Relaxed point defects in ScCuO2 (R-3m)

Each is one defect in a periodic cell, named by the atoms that it adds and removes. Nearby atoms may have rearranged, and its site needn't be the most stable one. Unless it was free, the lattice is the bulk crystal's, which may come from another functional.

One O vacancy (Cu15O29Sc15, charge +2), loosely relaxed in r2SCAN:
59
Lattice="4.8233 -8.3542 0 -3.2155 -7.426 5.677 -8.0389 -0.9282 -5.677" pbc="T T T"
Sc -3.221 -9.308 -5.579
O -3.227 -7.43 -4.628
O -4.821 -4.646 -4.647
O -6.425 -1.878 -4.618
Cu -6.451 -7.372 -2.867
Cu -8.023 -4.68 -2.878
Cu -1.607 -4.716 -2.85
Cu -4.726 -10.199 -2.798
Cu -1.703 -10.195 -2.796
Cu -3.215 -7.501 -2.802
Cu -4.839 -4.677 -2.818
O -3.211 -13.095 -1.061
O -6.507 -7.388 -1.053
O -6.416 -12.981 -1.011
O -8.018 -10.207 -1.014
O -4.765 -10.19 -0.96
O -1.673 -10.184 -0.956
O -9.673 -7.455 -1.021
O -3.212 -7.507 -0.96
O 0.09 -7.397 -1.049
O -4.84 -4.668 -0.988
O -1.622 -4.684 -1.026
O -3.236 -1.847 -1.014
Sc -3.227 -11.323 -0.182
Sc -4.974 -8.29 -0.193
Sc -1.449 -8.274 -0.174
Sc -1.609 -2.798 -0.057
Sc -4.86 -13.967 0.017
Sc 0.002 -11.146 0.021
Sc -8.082 -8.374 0.032
Sc -3.215 -5.575 0.013
Sc 0.034 -5.528 -0.001
Sc -6.43 -11.145 0.065
Sc 1.656 -8.363 0.061
Sc -6.431 -5.58 0.079
O -3.234 -14.867 1.016
O -4.773 -12.077 1.004
O -1.662 -12.055 0.999
O -0.04 -9.259 1.012
O -6.396 -9.243 1.009
O -4.825 -6.575 1.021
O -1.584 -6.538 1.006
O 1.621 -6.486 1.003
O -3.221 -3.728 1.021
O -0.003 -3.706 0.987
O 3.211 -9.323 1.057
Cu -3.188 -14.836 2.821
Cu -1.618 -12.089 2.818
Cu 1.594 -12.07 2.844
Cu -0.085 -9.255 2.837
Cu -6.39 -9.227 2.836
Cu -4.782 -6.618 2.842
Cu -1.624 -6.54 2.823
Cu -3.085 -8.472 2.981
O -1.591 -12.064 4.637
O -3.217 -9.29 4.645
O 0.024 -14.888 4.669
Sc 0.007 -12.993 5.649
Sc -1.601 -10.211 5.65

One O vacancy (Cu15O29Sc15, charge +1, atomic moments summing to 0.6 μB), loosely relaxed in r2SCAN:
59
Lattice="4.8233 -8.3542 0 -3.2155 -7.426 5.677 -8.0389 -0.9282 -5.677" pbc="T T T"
O -4.82 -4.639 -4.664
O -3.223 -7.431 -4.642
O -6.435 -1.866 -4.631
Cu -4.716 -10.176 -2.799
Cu -1.709 -10.185 -2.804
Cu -3.221 -7.509 -2.811
Cu -6.386 -7.404 -2.838
Cu -0.036 -7.438 -2.837
Cu -4.849 -4.666 -2.838
Cu -8.018 -4.598 -2.845
O -6.419 -12.989 -1.024
O -3.212 -13.024 -1.024
O -8.035 -10.2 -1.016
O -4.762 -10.178 -0.956
O -1.67 -10.178 -0.961
O -9.662 -7.451 -1.022
O -3.214 -7.487 -0.968
O -6.451 -7.412 -1.017
O 0.031 -7.413 -1.019
O -1.602 -4.652 -1.022
O -4.839 -4.647 -1.014
O -3.215 -1.842 -1.019
Sc -3.22 -11.252 -0.069
Sc -4.91 -8.302 -0.063
Sc -1.513 -8.296 -0.06
Sc -4.852 -13.957 0.012
Sc -6.433 -11.141 0.019
Sc 0.005 -11.134 -0.001
Sc -8.072 -8.362 0.028
Sc 1.643 -8.354 0.038
Sc -6.426 -5.572 0.048
Sc -3.213 -5.56 -0.001
Sc 0.025 -5.536 0.015
Sc -1.593 -2.777 -0.036
Sc -0.005 -0.023 0.013
O -3.229 -14.855 1.023
O -4.809 -12.078 1.011
O -1.621 -12.06 1.013
O -6.428 -9.268 1.013
O -0.004 -9.271 1.014
O 3.219 -9.297 1.05
O -4.823 -6.508 1.019
O -1.595 -6.493 1.006
O 1.624 -6.486 1.021
O -3.217 -3.709 1.009
O 0.001 -3.697 1.013
Cu -3.162 -8.971 2.72
Cu -4.785 -12.063 2.832
Cu 1.613 -12.054 2.83
Cu -1.627 -11.993 2.831
Cu -0.122 -9.261 2.836
Cu -6.346 -9.249 2.834
Cu -4.706 -6.667 2.837
Cu -1.714 -6.663 2.825
O -3.214 -9.274 4.614
O 0.013 -14.874 4.662
O -1.601 -12.059 4.651
Sc 0.006 -12.993 5.661
Sc -1.616 -10.202 5.652

One Cu vacancy (Cu14O30Sc15, charge -1), loosely relaxed in r2SCAN:
59
Lattice="4.8233 -8.3542 0 -3.2155 -7.426 5.677 -8.0389 -0.9282 -5.677" pbc="T T T"
Sc -4.824 -6.5 -5.645
O -3.209 -7.431 -4.655
O -4.838 -4.634 -4.66
O -6.407 -1.842 -4.661
Cu -4.881 -10.213 -2.837
Cu -1.543 -10.211 -2.839
Cu -6.453 -7.448 -2.837
Cu -3.193 -7.382 -2.834
Cu -8.057 -4.687 -2.844
Cu -1.658 -4.723 -2.838
Cu -4.796 -4.616 -2.841
Cu -3.307 -1.86 -2.836
O -6.442 -12.999 -1.01
O -3.222 -12.989 -1.022
O -8.03 -10.21 -1.028
O -4.848 -10.222 -1.016
O -1.587 -10.223 -1.019
O -9.64 -7.416 -1.023
O -6.418 -7.431 -1.018
O -3.216 -7.399 -1.013
O -0.009 -7.435 -1.022
O -4.81 -4.634 -1.019
O -1.614 -4.646 -1.022
O -3.223 -1.858 -1.021
Sc -4.823 -13.923 0.001
Sc -6.443 -11.138 0.009
Sc -3.217 -11.094 0.046
Sc 0.006 -11.138 0.014
Sc -8.029 -8.353 -0.012
Sc -1.65 -8.377 0.047
Sc 1.604 -8.354 -0.016
Sc -6.431 -5.566 -0.031
Sc -3.211 -5.562 0.019
Sc -0.004 -5.578 -0.019
Sc -1.566 -2.758 -0.046
Sc -4.782 -8.373 0.056
O -3.206 -14.848 1.01
O -4.833 -12.074 1.023
O -1.602 -12.079 1.019
O -6.441 -9.282 1.024
O -3.215 -9.283 0.975
O 0.008 -9.28 1.018
O 3.195 -9.267 1.02
O -4.833 -6.479 1.023
O -1.602 -6.49 1.023
O 1.594 -6.505 1.018
O -3.207 -3.704 1.021
O 0 -3.739 1.012
Cu -3.198 -14.852 2.834
Cu -1.539 -12.18 2.836
Cu 1.585 -12.076 2.843
Cu 0.099 -9.285 2.833
Cu -4.883 -6.376 2.841
Cu -1.564 -6.411 2.839
O -0.006 -14.837 4.658
O -1.598 -12.083 4.654
O -3.218 -9.28 4.701
Sc -1.65 -10.187 5.62
Sc -3.216 -7.469 5.631

One Sc vacancy (Cu15O30Sc14, charge -3), relaxed in r2SCAN:
59
Lattice="4.8233 -8.3542 0 -3.2155 -7.426 5.677 -8.0389 -0.9282 -5.677" pbc="T T T"
Sc -6.472 -3.639 -5.676
O -4.832 -4.646 -4.68
O -3.21 -7.206 -4.591
O -6.245 -1.957 -4.584
Cu -4.838 -4.638 -2.861
Cu -3.253 -1.874 -2.859
Cu -4.932 -10.271 -2.795
Cu -1.513 -10.272 -2.807
Cu -6.453 -7.418 -2.823
Cu -3.224 -7.318 -2.816
Cu -8.037 -4.67 -2.818
O -9.424 -7.296 -1.11
O -6.422 -12.977 -1.048
O -3.196 -12.966 -1
O -8.018 -10.213 -1.044
O -4.817 -10.214 -0.988
O -1.616 -10.217 -0.995
O -6.405 -7.424 -1.006
O -3.22 -7.439 -1.006
O -0.016 -7.427 -1.006
O -1.618 -4.656 -1.021
O -4.834 -4.634 -1.034
O -3.238 -1.869 -1.044
Sc -4.874 -14.004 -0.001
Sc -6.458 -11.157 0.028
Sc -3.225 -11.148 0.018
Sc 0.014 -11.128 0.011
Sc -8.138 -8.358 0.002
Sc -4.838 -8.358 0.004
Sc -1.593 -8.349 -0.007
Sc 1.707 -8.349 -0.005
Sc -6.445 -5.579 -0.017
Sc -3.206 -5.558 -0.024
Sc 0.027 -5.549 -0.033
Sc -1.556 -2.701 -0.001
O -3.192 -14.837 1.041
O -1.596 -12.073 1.029
O -4.813 -12.049 1.017
O -6.414 -9.28 1.003
O -3.21 -9.268 1.001
O -0.026 -9.283 1.002
O -4.815 -6.489 0.991
O -1.614 -6.492 0.985
O 1.587 -6.494 1.04
O -3.235 -3.741 0.995
O -0.01 -3.731 1.044
O 2.995 -9.409 1.107
Cu -4.821 -12.062 2.837
Cu 1.602 -12.045 2.813
Cu -3.209 -9.399 2.81
Cu 0.021 -9.29 2.818
Cu -4.923 -6.431 2.801
Cu -1.497 -6.429 2.792
Cu -3.175 -14.834 2.856
Cu -1.592 -12.071 2.856
O -0.189 -14.749 4.578
O -3.221 -9.505 4.585
O -1.599 -12.061 4.675
Sc 0.04 -13.068 5.672

One interstitial Sc atom (Cu15O30Sc16, charge +3), loosely relaxed in r2SCAN:
61
Lattice="4.8233 -8.3542 0 -3.2155 -7.426 5.677 -8.0389 -0.9282 -5.677" pbc="T T T"
O -3.218 -7.434 -4.645
O -4.822 -4.457 -4.48
O -6.265 -1.954 -4.473
Sc -4.806 -2.791 -3.177
Cu -4.822 -10.165 -2.864
Cu -8.065 -4.648 -2.871
Cu -2.291 -9.869 -2.796
Cu -6.377 -7.466 -2.849
Cu -3.281 -7.466 -2.836
Cu -4.89 -5.431 -2.807
O -3.231 -13.002 -1.05
O -1.543 -10.249 -1.104
O -0.001 -7.413 -1.051
O -4.827 -4.553 -1.127
O -3.288 -1.901 -1.115
O -6.465 -13.01 -1.006
O -8.04 -10.209 -1.033
O -4.834 -10.166 -1.032
O -9.675 -7.454 -1.019
O -6.4 -7.463 -1.022
O -3.252 -7.444 -1.021
O -1.596 -4.639 -1.048
Sc -6.397 -11.158 -0.125
Sc 1.587 -8.363 -0.058
Sc -8.043 -8.314 -0.119
Sc -4.815 -13.922 0.009
Sc -3.203 -11.15 -0.033
Sc -1.592 -8.349 -0.035
Sc 4.799 -8.344 0.009
Sc -0.014 -5.577 0.013
Sc 3.21 -5.601 0.005
Sc -6.436 -5.549 -0.039
Sc -3.205 -5.55 -0.043
Sc -1.621 -2.798 -0.023
Sc -0.006 -11.142 0.125
Sc -4.798 -8.338 0.054
O -3.202 -14.867 0.984
O -1.63 -12.081 1.021
O -4.833 -12.046 0.985
O -3.191 -9.296 0.997
O 0.002 -9.257 1.002
O 3.194 -9.288 0.99
O -4.824 -6.463 0.993
O -1.627 -6.502 0.994
O 1.612 -6.521 1.013
O -3.202 -3.724 1.017
O 0.008 -3.692 0.984
O -6.583 -9.375 1.203
Cu -3.187 -14.812 2.808
Cu -4.78 -12.058 2.809
Cu -1.591 -12.084 2.845
Cu 1.581 -12.095 2.843
Cu -0.008 -9.273 2.821
Cu -3.205 -9.24 2.817
Cu -4.792 -6.498 2.817
Cu -1.646 -6.521 2.822
Cu -5.736 -8.887 2.883
O 0.03 -14.842 4.647
O -3.202 -9.245 4.647
O -1.571 -12.079 4.673
Sc -1.64 -10.233 5.561

One interstitial Sc atom (Cu15O30Sc16, charge +2, atomic moments summing to 0.7 μB), loosely relaxed in r2SCAN:
61
Lattice="4.8233 -8.3542 0 -3.2155 -7.426 5.677 -8.0389 -0.9282 -5.677" pbc="T T T"
Sc -3.235 -9.288 -5.454
O -3.23 -7.334 -4.654
O -4.819 -4.449 -4.481
O -6.198 -1.985 -4.487
Sc -4.839 -2.771 -3.145
Cu -4.8 -10.118 -2.854
Cu -8.075 -4.59 -2.885
Cu -2.372 -9.826 -2.812
Cu -6.339 -7.469 -2.845
Cu -3.339 -7.528 -2.835
Cu -4.743 -5.433 -2.81
O -1.466 -10.294 -1.168
O -3.219 -13.01 -1.068
O -0.009 -7.397 -1.065
O -1.597 -4.659 -1.056
O -4.821 -4.574 -1.112
O -3.306 -1.918 -1.148
O -6.47 -12.991 -1.03
O -8.026 -10.212 -1.05
O -4.869 -10.146 -0.993
O -9.706 -7.48 -0.98
O -6.388 -7.458 -1.013
O -3.277 -7.444 -0.999
Sc -6.399 -11.155 -0.097
Sc -3.198 -11.142 -0.1
Sc -1.598 -8.364 -0.085
Sc 1.586 -8.367 -0.085
Sc -8.042 -8.32 -0.126
Sc -1.624 -2.791 -0.066
Sc -4.822 -13.92 -0.024
Sc -6.429 -5.555 -0.032
Sc -3.207 -5.568 -0.041
Sc -0.019 -5.577 0.038
Sc 3.207 -5.595 -0.014
Sc -0.003 -11.152 0.123
Sc -4.801 -8.342 0.088
O -3.21 -14.861 0.971
O -4.804 -12.05 0.967
O -1.645 -12.076 1.007
O -3.163 -9.316 0.996
O -0.013 -9.257 0.98
O 3.095 -9.337 0.976
O -4.83 -6.456 1.034
O -1.626 -6.527 1.012
O 1.608 -6.522 1.011
O -3.188 -3.733 1
O 0.001 -3.678 0.972
O -6.58 -9.364 1.215
Cu -3.218 -14.801 2.793
Cu -4.79 -12.082 2.796
Cu -1.629 -12.078 2.833
Cu 1.591 -12.077 2.821
Cu 0.002 -9.272 2.802
Cu -3.182 -9.214 2.828
Cu -5.701 -8.897 2.876
Cu -1.672 -6.561 2.852
Cu -4.768 -6.508 2.862
O 0.049 -14.853 4.693
O -1.59 -12.076 4.663
O -3.194 -9.206 4.668
Sc -1.634 -10.222 5.553

O in place of one Cu atom (Cu14O31Sc15, charge -1), loosely relaxed in r2SCAN:
60
Lattice="4.8233 -8.3542 0 -3.2155 -7.426 5.677 -8.0389 -0.9282 -5.677" pbc="T T T"
Sc -4.832 -6.486 -5.611
Sc -3.219 -9.22 -5.547
O -4.895 -4.599 -4.69
O -6.424 -1.887 -4.674
O -3.191 -7.387 -4.61
Cu -8.056 -4.616 -2.893
Cu -4.847 -4.588 -2.858
Cu -3.377 -1.876 -2.862
Cu -4.913 -10.264 -2.848
Cu -1.53 -10.271 -2.85
Cu -6.48 -7.478 -2.83
Cu -3.177 -7.338 -2.793
Cu -1.674 -4.801 -2.842
O -3.216 -12.977 -1.058
O -8.038 -10.198 -1.057
O -3.231 -1.861 -1.055
O -6.45 -12.991 -1.019
O -4.859 -10.229 -1.023
O -1.586 -10.234 -1.027
O -9.662 -7.399 -0.984
O -6.434 -7.441 -1.015
O -3.232 -7.402 -0.98
O -0.009 -7.44 -1.022
O -1.687 -4.784 -1.015
O -4.809 -4.653 -1.024
Sc -1.567 -2.8 -0.187
Sc -4.808 -13.89 -0.038
Sc 0.007 -11.151 0.005
Sc -6.458 -11.137 0.005
Sc -3.22 -11.089 0.049
Sc -8.052 -8.351 0.001
Sc -1.648 -8.386 0.044
Sc 1.611 -8.364 -0.025
Sc -6.434 -5.575 -0.044
Sc -0.017 -5.591 -0.012
Sc -4.797 -8.382 0.058
Sc -3.228 -5.584 0.093
O -0.005 -3.675 0.947
O -3.218 -14.833 1.005
O -4.84 -12.068 1.017
O -1.602 -12.089 1.008
O -6.464 -9.29 1.009
O -3.22 -9.285 0.958
O 0.015 -9.295 1
O 3.198 -9.313 1.005
O 1.584 -6.525 1.034
O -3.166 -3.68 0.993
O -4.87 -6.498 1.058
O -1.591 -6.517 1.062
Cu -3.193 -14.812 2.832
Cu -1.553 -12.263 2.826
Cu 1.634 -12.033 2.825
Cu 0.133 -9.267 2.809
Cu -4.893 -6.376 2.883
Cu -1.561 -6.418 2.875
O -3.248 -10.308 3.987
O -3.213 -8.959 4.545
O 0.015 -14.822 4.71
O -1.556 -12.204 4.653
Sc -1.671 -10.221 5.468

O in place of one Cu atom (Cu14O31Sc15, charge -3), relaxed in r2SCAN:
60
Lattice="4.8233 -8.3542 0 -3.2155 -7.426 5.677 -8.0389 -0.9282 -5.677" pbc="T T T"
Sc -4.872 -6.489 -5.597
O -4.907 -4.593 -4.734
O -6.443 -1.843 -4.698
O -3.214 -7.399 -4.641
Cu -1.556 -10.282 -2.879
Cu -8.049 -4.634 -2.897
Cu -4.888 -4.525 -2.907
Cu -5.067 -10.15 -2.812
Cu -6.531 -7.636 -2.796
Cu -3.207 -7.339 -2.832
Cu -1.641 -4.732 -2.82
Cu -3.327 -1.875 -2.786
O -3.263 -12.967 -1.073
O -4.828 -4.605 -1.072
O -6.473 -12.969 -0.991
O -4.873 -10.212 -0.994
O -1.614 -10.217 -1.048
O -7.834 -10.033 -0.984
O -9.657 -7.405 -1.001
O -6.447 -7.419 -0.986
O -3.24 -7.372 -1.021
O -0.06 -7.409 -1.017
O -1.637 -4.635 -1
O -3.255 -1.877 -0.986
Sc 1.575 -8.335 -0.054
Sc -6.458 -5.546 -0.063
Sc -4.85 -13.901 -0.035
Sc -3.238 -11.079 0.045
Sc -0.037 -11.116 0.045
Sc -4.814 -8.351 0.043
Sc -1.662 -8.37 0.049
Sc -3.246 -5.538 -0.004
Sc -1.579 -2.741 0.028
Sc -0.03 -0.036 0.007
Sc -6.474 -11.108 0.07
Sc -8.056 -8.333 0.096
Sc -0.026 -5.571 0.075
O -1.639 -12.109 0.944
O -3.254 -9.259 0.921
O -3.232 -14.776 1.01
O -4.829 -12.071 1.037
O 0.007 -9.234 0.958
O -1.675 -6.5 1.045
O -4.857 -6.449 1.006
O -3.264 -3.708 1.04
O -0.01 -3.716 0.966
O -6.412 -9.239 1.099
O 3.142 -9.237 1.05
O 1.572 -6.545 1.069
Cu -3.143 -14.681 2.841
Cu -1.622 -12.274 2.807
Cu 0.141 -9.155 2.82
Cu -4.992 -6.28 2.839
Cu 1.541 -12.06 2.861
Cu -1.57 -6.438 2.86
O -1.474 -10.303 3.127
O -0.018 -14.813 4.665
O -1.656 -12.34 4.684
O -3.407 -9.177 4.691
Sc -1.647 -10.191 5.02

O in place of one Cu atom (Cu14O31Sc15, charge -2, atomic moments summing to 1 μB), relaxed in r2SCAN:
60
Lattice="4.8233 -8.3542 0 -3.2155 -7.426 5.677 -8.0389 -0.9282 -5.677" pbc="T T T"
Sc -4.874 -6.494 -5.608
O -4.93 -4.583 -4.748
O -6.451 -1.876 -4.701
O -3.229 -7.405 -4.644
Cu -1.571 -10.296 -2.877
Cu -8.046 -4.615 -2.906
Cu -4.898 -4.519 -2.912
Cu -4.971 -10.165 -2.827
Cu -6.508 -7.548 -2.793
Cu -3.219 -7.342 -2.833
Cu -1.659 -4.722 -2.821
Cu -3.329 -1.877 -2.791
O -3.275 -12.961 -1.081
O -4.834 -4.59 -1.074
O -6.482 -12.97 -0.992
O -4.878 -10.204 -1.01
O -1.611 -10.219 -1.042
O -7.865 -10.002 -0.988
O -9.654 -7.4 -0.991
O -6.456 -7.42 -0.985
O -3.252 -7.371 -1.02
O -0.07 -7.401 -1.021
O -1.638 -4.639 -1
O -3.265 -1.872 -0.99
Sc 1.572 -8.334 -0.081
Sc -6.466 -5.537 -0.105
Sc -4.862 -13.892 -0.031
Sc -6.475 -11.103 0.049
Sc -3.248 -11.081 0.035
Sc -1.676 -8.367 0.037
Sc -3.252 -5.531 -0.005
Sc -1.58 -2.742 -0.005
Sc -0.022 -0.038 -0.011
Sc -0.038 -11.112 0.064
Sc -8.062 -8.319 0.124
Sc -4.816 -8.349 0.052
Sc -0.048 -5.575 0.101
O -3.252 -9.267 0.933
O -3.23 -14.758 1.017
O -4.847 -12.058 1.036
O -1.657 -12.114 0.961
O 0.004 -9.217 0.975
O 3.141 -9.236 1.034
O -4.875 -6.438 1.002
O -3.255 -3.701 1.04
O 0.014 -3.693 0.953
O -6.417 -9.248 1.092
O 1.573 -6.555 1.072
O -1.691 -6.502 1.054
Cu -3.205 -14.713 2.84
Cu -1.671 -12.266 2.821
Cu 0.122 -9.126 2.832
Cu -4.938 -6.341 2.826
Cu 1.574 -12.076 2.862
Cu -1.598 -6.423 2.867
O -1.234 -10.435 3.165
O -0.017 -14.814 4.646
O -1.693 -12.337 4.683
O -3.355 -9.202 4.671
Sc -1.63 -10.205 5.138

O in place of one Sc atom (Cu15O31Sc14, charge -3), loosely relaxed in r2SCAN:
60
Lattice="4.8233 -8.3542 0 -3.2155 -7.426 5.677 -8.0389 -0.9282 -5.677" pbc="T T T"
Sc -6.45 -3.658 -5.651
Sc -4.732 -6.576 -5.599
O -4.803 -4.664 -4.656
O -6.218 -1.971 -4.556
O -3.093 -7.035 -4.487
Cu -1.435 -10.291 -2.777
Cu -6.477 -7.44 -2.827
Cu -8.041 -4.702 -2.832
Cu -4.784 -4.613 -2.846
Cu -3.254 -1.881 -2.847
Cu -4.997 -10.409 -2.733
Cu -3.106 -7.227 -2.74
O -9.371 -7.305 -1.095
O -6.413 -13.007 -1.037
O -3.165 -12.96 -1.018
O -7.99 -10.226 -1.005
O -4.787 -10.244 -0.958
O -1.567 -10.229 -0.966
O -6.39 -7.464 -1.019
O -3.168 -7.491 -0.967
O -0.028 -7.472 -0.995
O -1.582 -4.682 -1.033
O -4.794 -4.624 -1.032
O -3.211 -1.863 -1.034
O 3.652 -7.682 -0.459
Sc -6.42 -5.594 -0.083
Sc 0.071 -5.576 -0.068
Sc -4.82 -13.992 -0.016
Sc -3.176 -11.157 0.04
Sc 0.055 -11.149 0.043
Sc -8.108 -8.369 0.033
Sc -4.811 -8.393 -0.017
Sc -3.161 -5.585 -0.043
Sc -1.536 -2.756 -0.018
Sc -6.427 -11.179 0.051
Sc -1.558 -8.368 0.051
Sc 1.737 -8.396 0.085
O -4.781 -6.514 0.887
O -3.142 -14.833 1.039
O -1.561 -12.108 1.033
O -4.762 -12.046 1.016
O -6.382 -9.297 1.018
O -3.194 -9.29 1.028
O 0.015 -9.306 1.047
O -1.573 -6.491 1.001
O 1.594 -6.502 1.043
O -3.213 -3.802 1.003
O 0.009 -3.769 1.035
O 2.917 -9.595 1.195
Cu -5.101 -6.365 2.615
Cu -4.771 -12.095 2.83
Cu 1.653 -12.053 2.824
Cu -3.181 -9.446 2.832
Cu -1.408 -6.413 2.805
Cu -3.177 -14.851 2.86
Cu -1.574 -12.066 2.864
Cu 0.072 -9.323 2.861
O -0.626 -14.503 4.33
O -3.188 -9.529 4.605
O -1.562 -12.037 4.685

O in place of one Sc atom (Cu15O31Sc14, charge -5), loosely relaxed in r2SCAN:
60
Lattice="4.8233 -8.3542 0 -3.2155 -7.426 5.677 -8.0389 -0.9282 -5.677" pbc="T T T"
Sc -4.708 -6.602 -5.437
O -3.252 -7.879 -4.771
O -5.182 -4.622 -4.738
O -6.263 -1.998 -4.706
O -3.203 -5.589 -3.877
Cu -1.448 -10.287 -2.919
Cu -3.249 -7.647 -2.934
Cu -7.944 -4.774 -2.918
Cu -4.973 -4.716 -2.89
Cu -3.257 -1.877 -2.855
Cu -5.026 -10.303 -2.812
Cu -6.465 -7.453 -2.84
O -3.115 -13.067 -1.112
O -7.953 -10.281 -1.056
O -1.496 -10.215 -1.096
O -3.217 -7.493 -1.073
O -9.352 -7.24 -1.112
O -4.894 -10.295 -1.009
O -6.375 -7.483 -1.03
O -0.018 -7.469 -1.026
O -4.806 -4.685 -1.04
O -1.647 -4.711 -1.048
O -3.251 -1.909 -1.048
O -6.409 -13.054 -0.943
Sc -3.174 -11.2 -0.284
Sc -8.116 -8.418 -0.076
Sc 1.714 -8.368 -0.051
Sc -6.445 -5.623 -0.053
Sc -3.207 -5.629 -0.051
Sc 0.034 -5.563 -0.111
Sc 0.026 -11.182 0.018
Sc -4.834 -8.453 -0.048
Sc -1.586 -8.383 -0.031
Sc -1.588 -2.767 -0.008
Sc -4.978 -14.084 0.283
Sc -6.446 -11.394 0.374
O -1.582 -12.107 0.94
O -4.452 -12.026 0.944
O -3.179 -9.355 0.891
O -3.155 -14.911 1.04
O -6.395 -9.35 1.021
O -0.027 -9.325 0.999
O -4.802 -6.568 0.972
O -1.613 -6.539 0.98
O 1.544 -6.538 1.032
O -3.244 -3.815 1.041
O -0.034 -3.759 0.951
O 2.941 -9.477 1.089
Cu -3.274 -9.534 2.698
Cu -3.129 -14.882 2.843
Cu -4.66 -12.13 2.789
Cu -1.688 -12.14 2.768
Cu 0.114 -9.362 2.816
Cu -4.993 -6.415 2.779
Cu -1.442 -6.369 2.79
Cu 1.617 -12.124 2.892
O -3.358 -9.523 4.477
O -0.279 -14.673 4.552
O -1.636 -12.116 4.582
Sc -1.68 -10.143 5.463

Cu in place of one O atom (Cu16O29Sc15, charge +1), loosely relaxed in r2SCAN:
60
Lattice="4.8233 -8.3542 0 -3.2155 -7.426 5.677 -8.0389 -0.9282 -5.677" pbc="T T T"
O -3.237 -7.469 -4.684
O -4.815 -4.654 -4.695
O -6.447 -1.866 -4.665
Cu -3.26 -7.533 -2.861
Cu -6.451 -7.434 -2.855
Cu -4.825 -4.663 -2.877
Cu -4.705 -10.171 -2.8
Cu -1.719 -10.218 -2.839
Cu -8.084 -4.681 -2.828
O -8.059 -10.209 -1.065
O 0.09 -7.39 -1.068
O -4.832 -4.639 -1.058
O -6.422 -13.015 -1.045
O -3.24 -12.987 -1.005
O -4.751 -10.191 -0.957
O -1.679 -10.243 -1.002
O -3.237 -7.479 -1.029
O -9.629 -7.422 -1.028
O -6.445 -7.441 -1.033
O -1.594 -4.665 -1.024
O -3.2 -1.874 -1.023
Sc -1.495 -8.343 -0.277
Sc -6.453 -11.152 -0.05
Sc -3.233 -5.566 -0.07
Sc -4.853 -13.954 0.023
Sc 0.006 -11.146 -0.002
Sc -8.066 -8.377 0.014
Sc 1.651 -8.38 0.029
Sc -4.899 -8.342 -0.026
Sc -6.443 -5.575 -0.042
Sc 0.028 -5.563 0.021
Sc -1.601 -2.792 0.025
Sc -3.233 -11.218 0.052
O -0.024 -9.263 0.945
O -3.209 -14.857 0.994
O -4.871 -12.099 1.019
O -1.595 -12.099 1.006
O -6.453 -9.304 0.993
O 3.234 -9.289 1.047
O -4.839 -6.475 0.984
O -1.625 -6.54 1.006
O 1.624 -6.507 1.006
O -3.234 -3.751 0.996
O 0.002 -3.743 1.034
Cu -2.885 -7.96 1.904
Cu -3.164 -14.834 2.8
Cu 1.641 -12.112 2.814
Cu -4.808 -12.023 2.834
Cu -1.697 -12.003 2.822
Cu -3.473 -9.9 2.777
Cu -6.3 -9.332 2.822
Cu -0.129 -9.254 2.779
Cu -4.839 -6.546 2.808
Cu -1.397 -6.305 2.843
O 0 -14.879 4.628
O -1.625 -12.076 4.642
O -3.24 -9.354 4.661
Sc 0.005 -13.009 5.639
Sc -3.219 -7.478 5.6
Sc -1.617 -10.216 5.653

Cu in place of one O atom (Cu16O29Sc15, charge +3), loosely relaxed in r2SCAN:
60
Lattice="4.8233 -8.3542 0 -3.2155 -7.426 5.677 -8.0389 -0.9282 -5.677" pbc="T T T"
Sc -3.239 -9.293 -5.639
Sc -6.435 -3.718 -5.599
O -3.239 -7.414 -4.666
O -4.799 -4.65 -4.652
O -6.429 -1.846 -4.621
Cu -6.465 -7.348 -2.88
Cu -8.056 -4.681 -2.867
Cu -4.753 -10.237 -2.831
Cu -1.622 -10.138 -2.802
Cu -3.2 -7.463 -2.844
Cu -0.023 -7.461 -2.846
Cu -1.556 -4.831 -2.833
Cu -4.862 -4.669 -2.819
Cu -3.44 -1.652 -2.816
O -3.22 -13.097 -1.054
O -6.537 -7.373 -1.066
O -6.402 -12.978 -1.03
O -8.033 -10.198 -1.011
O -4.788 -10.193 -1
O -1.658 -10.163 -0.969
O -9.664 -7.453 -1.026
O -3.2 -7.474 -1.007
O 0.075 -7.385 -1.044
O -4.859 -4.657 -0.986
O -1.627 -4.695 -1.024
O -3.288 -1.821 -1.007
Sc -4.952 -8.258 -0.288
Sc -3.208 -11.298 -0.237
Sc -1.466 -8.259 -0.161
Sc -1.633 -2.787 -0.069
Sc -4.856 -13.972 0.006
Sc -6.456 -11.158 -0.02
Sc -0.012 -11.141 0.031
Sc -8.091 -8.355 0.021
Sc -3.23 -5.572 0.029
Sc 0.024 -5.52 0.014
Sc 1.655 -8.344 0.06
Sc -6.435 -5.569 0.09
O -3.245 -14.864 1.026
O -4.768 -12.01 1.025
O -1.69 -12.026 1.005
O -6.327 -9.255 1.039
O 3.212 -9.319 1.03
O -0.041 -9.244 1.023
O -4.831 -6.598 0.991
O -1.597 -6.534 1.007
O 1.627 -6.463 0.989
O -3.226 -3.716 1.014
O -0.04 -3.696 1.003
Cu -4.601 -9.991 2.102
Cu 1.661 -12.039 2.829
Cu -1.764 -11.821 2.815
Cu -0.068 -9.263 2.836
Cu -4.741 -6.741 2.812
Cu -1.64 -6.613 2.821
Cu -2.525 -9.031 2.961
O 0.014 -14.892 4.634
O -1.623 -12.007 4.633
O -3.224 -9.289 4.656
Sc -0.01 -12.995 5.598
